Relaxed structures from a DFT study of SiH3SiH2 adsorbed on Ni/Si-terminated NiSi(111) precovered with 1.9 (Cp) per nm²

They can include metastable forms and reference structures, such as a clean host or a free molecule. Learned potentials proposed many of the starting structures, and made any amorphous part.

A slab (C15H20Ni56Si66), relaxed in rev-vdW-DF2 with the first 68 atoms held:
157
Lattice="12.7812 0 0 -2.3901 12.0786 0 0 0 27.5" pbc="T T F"
Si 12.391 1.375 6
Si 5.402 4.395 6
Si 11.195 7.415 6
Si 4.207 10.434 6
Ni 7.761 0.351 6.214
Ni 0.773 3.371 6.214
Ni 6.566 6.391 6.214
Ni -0.422 9.41 6.214
Si 2.795 2.331 6.349
Si 8.588 5.351 6.349
Si 1.6 8.37 6.349
Si 7.393 11.39 6.349
Si 8.068 2.721 6.425
Si 1.08 5.741 6.425
Si 6.873 8.76 6.425
Si -0.115 11.78 6.425
Ni 10.09 1.681 6.56
Ni 3.102 4.701 6.56
Ni 8.895 7.721 6.56
Ni 1.907 10.74 6.56
Si 5.46 0.657 6.774
Si 11.253 3.677 6.774
Si 4.265 6.697 6.774
Si 10.058 9.716 6.774
Ni 4.741 2.824 7.511
Ni 10.534 5.844 7.511
Ni 3.546 8.863 7.511
Ni 9.339 11.883 7.511
Ni 1.213 1.257 7.78
Ni 7.007 4.277 7.78
Ni 0.018 7.296 7.78
Ni 5.811 10.316 7.78
Si 7.483 0.404 8.517
Si 0.494 3.424 8.517
Si 6.288 6.443 8.517
Si -0.701 9.463 8.517
Ni 8.646 2.4 8.731
Ni 1.658 5.42 8.731
Ni 7.451 8.439 8.731
Ni 0.463 11.459 8.731
Si 10.668 1.36 8.866
Si 3.16 1.75 8.942
Si 3.68 4.379 8.866
Si 8.953 4.77 8.942
Si 9.473 7.399 8.866
Si 1.965 7.789 8.942
Si 2.485 10.419 8.866
Si 7.758 10.809 8.942
Ni 5.182 0.71 9.077
Ni 10.975 3.73 9.077
Ni 3.987 6.749 9.077
Ni 9.78 9.769 9.077
Si 6.345 2.706 9.291
Si -0.643 5.725 9.291
Si 5.15 8.745 9.291
Si -1.838 11.765 9.291
Ni -0.167 1.853 10.028
Ni 5.627 4.873 10.028
Ni -1.362 7.892 10.028
Ni 4.432 10.912 10.028
Ni 9.087 0.286 10.296
Ni 2.099 3.305 10.296
Ni 7.892 6.325 10.296
Ni 0.903 9.345 10.296
Si 8.368 2.453 11.033
Si 1.38 5.472 11.033
Si 7.173 8.492 11.033
Si 0.185 11.512 11.033
Ni 8.328 10.503 11.246
Ni 3.753 1.454 11.263
Ni 9.524 4.473 11.273
Ni 2.538 7.49 11.255
Si 5.786 0.384 11.391
Si 11.042 0.769 11.449
Si 11.533 3.393 11.411
Si 4.042 3.817 11.417
Si 4.549 6.429 11.392
Si 9.85 6.809 11.417
Si 10.35 9.453 11.375
Si 2.867 9.827 11.464
Ni 6.061 2.73 11.562
Ni -0.908 5.741 11.567
Ni 4.891 8.772 11.582
Ni -2.096 11.787 11.57
Si 1.472 1.714 11.727
Si 0.267 7.764 11.814
Si 6.039 10.802 11.841
Si 7.252 4.724 11.851
Ni 7.721 0.894 12.596
Ni 0.65 3.908 12.599
Ni 6.461 6.913 12.608
Ni -0.531 9.951 12.614
Ni 9.965 2.347 12.817
Ni 2.921 5.356 12.8
Ni 8.735 8.369 12.766
Ni 1.772 11.425 12.784
Ni 4.495 3.415 13.61
Ni 10.4 6.422 13.617
Si 2.247 7.448 13.643
Si 8.046 10.429 13.616
Ni 11.649 0.356 13.661
Si 3.368 1.372 13.65
Si 9.217 4.393 13.67
Ni 3.444 9.481 13.693
Ni 1.082 1.672 13.875
Si 6.478 2.369 13.93
Si 4.838 5.732 13.926
Si 10.617 8.774 13.935
Si 3.686 11.893 13.928
Si -0.204 5.553 13.989
Ni -0.087 7.781 14.033
Si 5.624 8.559 14.048
Si 11.845 2.68 14.055
Ni 6.882 4.631 14.098
Ni 5.711 10.817 14.116
Si -1.375 11.549 14.072
Si 9.458 0.68 14.226
Si 2.292 3.673 14.24
Si 8.188 6.692 14.187
Si 1.211 9.765 14.198
C 0.107 4.718 15.724
C 5.019 6.386 15.734
C 5.976 7.61 15.739
C 11.961 3.478 15.84
C 10.825 9.403 15.756
C -1.008 10.638 15.769
H 5.566 10.671 15.792
C 7.411 7.013 15.912
C 0.436 10.063 15.931
C 1.542 4.155 15.97
H 10.96 3.713 16.234
C 5.858 5.228 16.207
C -1.091 8.249 16.187
C 7.181 5.572 16.299
H 4.073 6.543 16.273
C 0.228 8.612 16.283
H 9.889 9.537 16.32
Si 6.261 12.042 16.27
H 5.438 4.267 16.506
H 2.2 4.877 16.481
H -0.132 5.448 16.521
H 11.283 7.277 16.464
H 8.045 7.582 16.609
H 5.75 8.293 16.577
H 1.068 10.628 16.632
H -1.244 11.319 16.604
C -0.013 2.516 16.663
C 1.28 2.891 16.74
H 7.967 4.926 16.693
H 1.029 7.968 16.65
H 5.595 0.523 17.095
H 12.355 1.589 17.065
H 2.074 2.317 17.225
H 7.334 11.486 17.163
H 6.981 2.496 17.374
Si 6.947 1.008 17.513
H 7.138 0.686 18.963

A slab (C15H20Ni56Si66), relaxed in rev-vdW-DF2 with the first 68 atoms held:
157
Lattice="12.7812 0 0 -2.3901 12.0786 0 0 0 27.5" pbc="T T F"
Si 12.391 1.375 6
Si 5.402 4.395 6
Si 11.195 7.415 6
Si 4.207 10.434 6
Ni 7.761 0.351 6.214
Ni 0.773 3.371 6.214
Ni 6.566 6.391 6.214
Ni -0.422 9.41 6.214
Si 2.795 2.331 6.349
Si 8.588 5.351 6.349
Si 1.6 8.37 6.349
Si 7.393 11.39 6.349
Si 8.068 2.721 6.425
Si 1.08 5.741 6.425
Si 6.873 8.76 6.425
Si -0.115 11.78 6.425
Ni 10.09 1.681 6.56
Ni 3.102 4.701 6.56
Ni 8.895 7.721 6.56
Ni 1.907 10.74 6.56
Si 5.46 0.657 6.774
Si 11.253 3.677 6.774
Si 4.265 6.697 6.774
Si 10.058 9.716 6.774
Ni 4.741 2.824 7.511
Ni 10.534 5.844 7.511
Ni 3.546 8.863 7.511
Ni 9.339 11.883 7.511
Ni 1.213 1.257 7.78
Ni 7.007 4.277 7.78
Ni 0.018 7.296 7.78
Ni 5.811 10.316 7.78
Si 7.483 0.404 8.517
Si 0.494 3.424 8.517
Si 6.288 6.443 8.517
Si -0.701 9.463 8.517
Ni 8.646 2.4 8.731
Ni 1.658 5.42 8.731
Ni 7.451 8.439 8.731
Ni 0.463 11.459 8.731
Si 10.668 1.36 8.866
Si 3.16 1.75 8.942
Si 3.68 4.379 8.866
Si 8.953 4.77 8.942
Si 9.473 7.399 8.866
Si 1.965 7.789 8.942
Si 2.485 10.419 8.866
Si 7.758 10.809 8.942
Ni 5.182 0.71 9.077
Ni 10.975 3.73 9.077
Ni 3.987 6.749 9.077
Ni 9.78 9.769 9.077
Si 6.345 2.706 9.291
Si -0.643 5.725 9.291
Si 5.15 8.745 9.291
Si -1.838 11.765 9.291
Ni -0.167 1.853 10.028
Ni 5.627 4.873 10.028
Ni -1.362 7.892 10.028
Ni 4.432 10.912 10.028
Ni 9.087 0.286 10.296
Ni 2.099 3.305 10.296
Ni 7.892 6.325 10.296
Ni 0.903 9.345 10.296
Si 8.368 2.453 11.033
Si 1.38 5.472 11.033
Si 7.173 8.492 11.033
Si 0.185 11.512 11.033
Ni 3.729 1.448 11.251
Ni 9.53 4.47 11.266
Ni 2.556 7.494 11.271
Ni 8.33 10.51 11.268
Si 5.745 0.4 11.39
Si 11.044 0.768 11.417
Si 11.539 3.405 11.383
Si 4.58 6.409 11.412
Si 10.323 9.419 11.422
Si 2.848 9.857 11.411
Si 4.063 3.785 11.493
Si 9.847 6.803 11.457
Ni 6.092 2.745 11.605
Ni -0.903 5.744 11.573
Ni 4.864 8.766 11.557
Ni -2.103 11.773 11.564
Si 0.271 7.75 11.731
Si 1.458 1.724 11.815
Si 7.242 4.754 11.752
Si 6.06 10.756 11.851
Ni 7.655 0.862 12.61
Ni 0.655 3.909 12.614
Ni 6.509 6.927 12.566
Ni -0.551 9.936 12.59
Ni 9.921 2.32 12.773
Ni 2.973 5.394 12.793
Ni 8.756 8.338 12.823
Ni 1.724 11.394 12.794
Ni 11.595 0.361 13.61
Si 3.438 1.41 13.639
Ni 3.294 9.443 13.596
Ni 4.637 3.44 13.732
Si 9.178 4.363 13.663
Ni 10.407 6.373 13.67
Si 2.159 7.403 13.654
Si 8.021 10.399 13.664
Si 11.805 2.714 13.937
Ni 6.86 4.719 13.915
Ni -0.131 7.698 13.878
Si 5.272 8.376 13.918
Si 3.645 11.761 13.919
Ni 1.106 1.736 14.034
Si 4.901 5.843 14.017
Si -1.387 11.587 13.979
Si 6.844 2.507 14.091
Si -0.229 5.494 14.08
Si 10.624 8.699 14.056
Ni 5.68 10.641 14.097
Si 9.385 0.625 14.185
Si 2.399 3.735 14.199
Si 1.095 9.702 14.224
Si 8.162 6.629 14.267
C 6.221 0.305 15.735
C -1.077 10.751 15.711
C 7.185 1.525 15.761
C 12.013 3.335 15.756
C 0.166 4.578 15.772
C 10.774 9.514 15.832
C 8.617 0.919 15.916
C 1.616 4.019 15.929
C 0.358 10.187 15.954
C 0.111 2.185 16.172
H 9.781 9.754 16.239
C 4.668 11.213 16.185
H 5.278 0.458 16.282
C 1.426 2.562 16.269
H 11.082 3.453 16.328
C 5.994 11.55 16.278
H 12.494 1.21 16.455
H 4.243 10.254 16.483
H 1.018 10.908 16.465
H -1.314 11.482 16.507
H 9.254 1.474 16.622
H 2.234 1.928 16.639
H 6.963 2.193 16.611
H 2.243 4.583 16.634
H -0.077 5.253 16.61
Si 7.721 6.944 16.56
C -1.197 8.547 16.645
C 0.097 8.92 16.719
H 6.777 10.897 16.669
H 6.259 6.855 16.887
H 11.173 7.621 17.05
H 8.198 8.278 17.069
H 8.606 3.93 17.176
H 0.891 8.344 17.201
H 10.331 5.514 17.744
Si 8.852 5.281 17.773
H 8.433 5.23 19.209

A slab (C15H20Ni56Si66), relaxed in rev-vdW-DF2 with the first 68 atoms held:
157
Lattice="12.7812 0 0 -2.3901 12.0786 0 0 0 27.5" pbc="T T F"
Si 12.391 1.375 6
Si 5.402 4.395 6
Si 11.195 7.415 6
Si 4.207 10.434 6
Ni 7.761 0.351 6.214
Ni 0.773 3.371 6.214
Ni 6.566 6.391 6.214
Ni -0.422 9.41 6.214
Si 2.795 2.331 6.349
Si 8.588 5.351 6.349
Si 1.6 8.37 6.349
Si 7.393 11.39 6.349
Si 8.068 2.721 6.425
Si 1.08 5.741 6.425
Si 6.873 8.76 6.425
Si -0.115 11.78 6.425
Ni 10.09 1.681 6.56
Ni 3.102 4.701 6.56
Ni 8.895 7.721 6.56
Ni 1.907 10.74 6.56
Si 5.46 0.657 6.774
Si 11.253 3.677 6.774
Si 4.265 6.697 6.774
Si 10.058 9.716 6.774
Ni 4.741 2.824 7.511
Ni 10.534 5.844 7.511
Ni 3.546 8.863 7.511
Ni 9.339 11.883 7.511
Ni 1.213 1.257 7.78
Ni 7.007 4.277 7.78
Ni 0.018 7.296 7.78
Ni 5.811 10.316 7.78
Si 7.483 0.404 8.517
Si 0.494 3.424 8.517
Si 6.288 6.443 8.517
Si -0.701 9.463 8.517
Ni 8.646 2.4 8.731
Ni 1.658 5.42 8.731
Ni 7.451 8.439 8.731
Ni 0.463 11.459 8.731
Si 10.668 1.36 8.866
Si 3.16 1.75 8.942
Si 3.68 4.379 8.866
Si 8.953 4.77 8.942
Si 9.473 7.399 8.866
Si 1.965 7.789 8.942
Si 2.485 10.419 8.866
Si 7.758 10.809 8.942
Ni 5.182 0.71 9.077
Ni 10.975 3.73 9.077
Ni 3.987 6.749 9.077
Ni 9.78 9.769 9.077
Si 6.345 2.706 9.291
Si -0.643 5.725 9.291
Si 5.15 8.745 9.291
Si -1.838 11.765 9.291
Ni -0.167 1.853 10.028
Ni 5.627 4.873 10.028
Ni -1.362 7.892 10.028
Ni 4.432 10.912 10.028
Ni 9.087 0.286 10.296
Ni 2.099 3.305 10.296
Ni 7.892 6.325 10.296
Ni 0.903 9.345 10.296
Si 8.368 2.453 11.033
Si 1.38 5.472 11.033
Si 7.173 8.492 11.033
Si 0.185 11.512 11.033
Ni 3.752 1.454 11.272
Ni 9.525 4.471 11.268
Ni 2.534 7.488 11.251
Ni 8.334 10.511 11.269
Si 5.778 0.37 11.413
Si 11.518 3.381 11.421
Si 4.043 3.82 11.408
Si 4.55 6.44 11.39
Si 9.849 6.807 11.418
Si 10.343 9.445 11.384
Si 11.042 0.765 11.457
Si 2.868 9.825 11.492
Ni 6.057 2.727 11.553
Ni -0.908 5.735 11.565
Ni 4.897 8.785 11.606
Ni -2.097 11.784 11.572
Si 1.466 1.711 11.729
Si 0.263 7.764 11.816
Si 6.045 10.795 11.757
Si 7.255 4.717 11.851
Ni 7.707 0.888 12.57
Ni 0.644 3.897 12.59
Ni 6.46 6.902 12.61
Ni -0.539 9.949 12.614
Ni 9.951 2.301 12.825
Ni 2.918 5.355 12.793
Ni 8.726 8.361 12.774
Ni 1.78 11.434 12.794
Ni 4.487 3.404 13.593
Ni 10.401 6.403 13.612
Si 2.244 7.45 13.639
Ni 11.605 0.334 13.667
Si 3.355 1.363 13.654
Si 9.217 4.361 13.664
Ni 3.443 9.48 13.732
Si 7.983 10.402 13.667
Ni 1.066 1.659 13.877
Si 6.463 2.34 13.907
Si 4.839 5.72 13.916
Si 10.611 8.757 13.94
Ni 5.666 10.762 13.924
Si -0.192 5.549 13.979
Ni -0.089 7.777 14.036
Si 3.708 11.887 14.022
Si 11.821 2.66 14.055
Ni 6.876 4.602 14.097
Si 5.648 8.548 14.094
Si -1.421 11.534 14.08
Si 2.29 3.663 14.224
Si 8.191 6.666 14.185
Si 1.206 9.775 14.198
Si 9.367 0.591 14.27
C 0.12 4.711 15.711
C 5.026 6.337 15.733
C 11.972 3.474 15.832
C 5.988 7.557 15.759
C 10.821 9.379 15.76
C -1.023 10.621 15.773
C 7.422 6.955 15.916
C 0.426 10.059 15.928
C 1.555 4.149 15.954
H 10.98 3.714 16.24
C 5.865 5.167 16.181
C -1.082 8.228 16.174
C 7.191 5.506 16.275
H 4.085 6.488 16.281
C 0.234 8.603 16.268
H 9.89 9.5 16.332
H 5.442 4.207 16.479
H 2.215 4.87 16.463
H -0.118 5.442 16.507
H 11.3 7.253 16.457
Si 8.888 0.929 16.552
C 0.002 2.508 16.646
H 8.055 7.512 16.624
H 1.042 7.967 16.637
H 5.763 8.221 16.61
H 1.055 10.623 16.633
H -1.263 11.299 16.61
C 1.296 2.882 16.721
H 7.974 4.856 16.669
H 7.471 1.385 16.761
H 12.37 1.582 17.052
H 9.765 1.981 17.172
H 2.09 2.308 17.203
H 7.875 10.177 17.16
H 5.524 10.204 17.727
Si 6.782 11.013 17.754
H 7.137 11.262 19.188
